Relaxed structures: In2STe2

In In2STe2, a fraction x of the Te atoms was replaced by Se. Every composition used one cell of 10 atoms with 4 of these sites, and the atoms and the lattice relaxed.

In2STe2 (Cm), relaxed in r2SCAN (our DFT code):
{"group": "Cm", "cell": {"a": 7.484, "b": 12.791, "c": 4.392, "beta": 125.93}, "sites": [["In", "4b", 0.4998, 0.3486, 0.9998], ["S", "2a", 0.2598, 0.5, 0.7599], ["Te", "4b", 0.2999, 0.1493, 0.7999]]}

In2STe2 (Cm), relaxed in r2SCAN-L (VASP):
{"group": "Cm", "cell": {"a": 7.451, "b": 12.817, "c": 4.395, "beta": 126.05}, "sites": [["In", "4b", 0.4989, 0.349, 0.9991], ["S", "2a", 0.2559, 0.5, 0.7563], ["Te", "4b", 0.3028, 0.1485, 0.8023]]}

In4S2Te3Se (P1), relaxed in PBEsol (our DFT code):
10
Lattice="2.1377 6.1943 2.8526 -2.1379 6.256 -2.9827 -4.277 -0.0616 5.8362" pbc="T T T"
In -0.012 10.583 -0.087
In -0.039 1.896 0.005
S -2.104 6.164 1.353
Se -2.141 1.878 1.646
Te -2.169 10.666 1.736
In -2.128 4.232 2.825
In -2.101 8.078 2.84
Te -4.247 4.39 4.695
Te -4.274 7.941 4.675
S -2.17 6.134 7.199

In2STeSe (Cc), relaxed in r2SCAN (our DFT code):
{"group": "Cc", "cell": {"a": 7.324, "b": 12.445, "c": 7.323, "beta": 109.19}, "sites": [["In", "4a", 0.2465, 0.4086, 0.4979], ["In", "4a", 0.2582, 0.0993, 0.4988], ["S", "4a", 0.1291, 0.2519, 0.6197], ["Se", "4a", 0.1429, 0.4077, 0.1137], ["Te", "4a", 0.1529, 0.1058, 0.0902]]}

In2STeSe (Cc), relaxed in PBEsol (our DFT code):
{"group": "Cc", "cell": {"a": 7.165, "b": 12.248, "c": 7.171, "beta": 108.26}, "sites": [["In", "4a", 0.2469, 0.4079, 0.4993], ["In", "4a", 0.2564, 0.0986, 0.4987], ["S", "4a", 0.1209, 0.2513, 0.6269], ["Se", "4a", 0.1471, 0.4024, 0.1099], ["Te", "4a", 0.1582, 0.1124, 0.0855]]}

In2STeSe (Cc), relaxed in r2SCAN-L (VASP):
{"group": "Cc", "cell": {"a": 7.31, "b": 12.469, "c": 7.313, "beta": 108.91}, "sites": [["In", "4a", 0.2457, 0.4082, 0.4975], ["In", "4a", 0.2582, 0.0997, 0.4998], ["S", "4a", 0.1274, 0.2521, 0.6213], ["Se", "4a", 0.1445, 0.4063, 0.1119], ["Te", "4a", 0.1539, 0.1063, 0.0899]]}

In4S2TeSe3 (P1), relaxed in PBEsol (our DFT code):
10
Lattice="2.0655 6.0528 2.8229 -2.0675 6.1014 -2.9249 -4.1363 -0.0472 5.7501" pbc="T T T"
In -0.023 10.247 -0.067
In -0.009 1.849 0.059
S -2.061 6.043 1.342
Se -2.072 10.291 1.601
Se -2.099 1.787 1.698
In -2.048 4.146 2.844
In -2.062 7.959 2.809
Se -4.106 7.865 4.506
Te -4.131 4.371 4.72
S -2.081 5.99 7.11

In2SSe2 (Cm), relaxed in r2SCAN (our DFT code):
{"group": "Cm", "cell": {"a": 7.095, "b": 12.216, "c": 4.107, "beta": 125.35}, "sites": [["In", "4b", 0.0073, 0.1562, 0.0073], ["S", "2a", 0.2538, 0.5, 0.7541], ["Se", "4b", 0.2954, 0.1538, 0.7953]]}

In2SSe2 (Cm), relaxed in PBEsol (our DFT code):
{"group": "Cm", "cell": {"a": 6.969, "b": 12.025, "c": 4.067, "beta": 125.68}, "sites": [["In", "4b", 0.006, 0.1563, 0.006], ["S", "2a", 0.2403, 0.5, 0.7407], ["Se", "4b", 0.3035, 0.1481, 0.8033]]}

In2SSe2 (Cm), relaxed in r2SCAN-L (VASP):
{"group": "Cm", "cell": {"a": 7.06, "b": 12.22, "c": 4.105, "beta": 125.55}, "sites": [["In", "4b", 0.494, 0.3441, 0.9943], ["S", "2a", 0.2516, 0, 0.2506], ["Se", "4b", 0.2006, 0.3481, 0.2008]]}
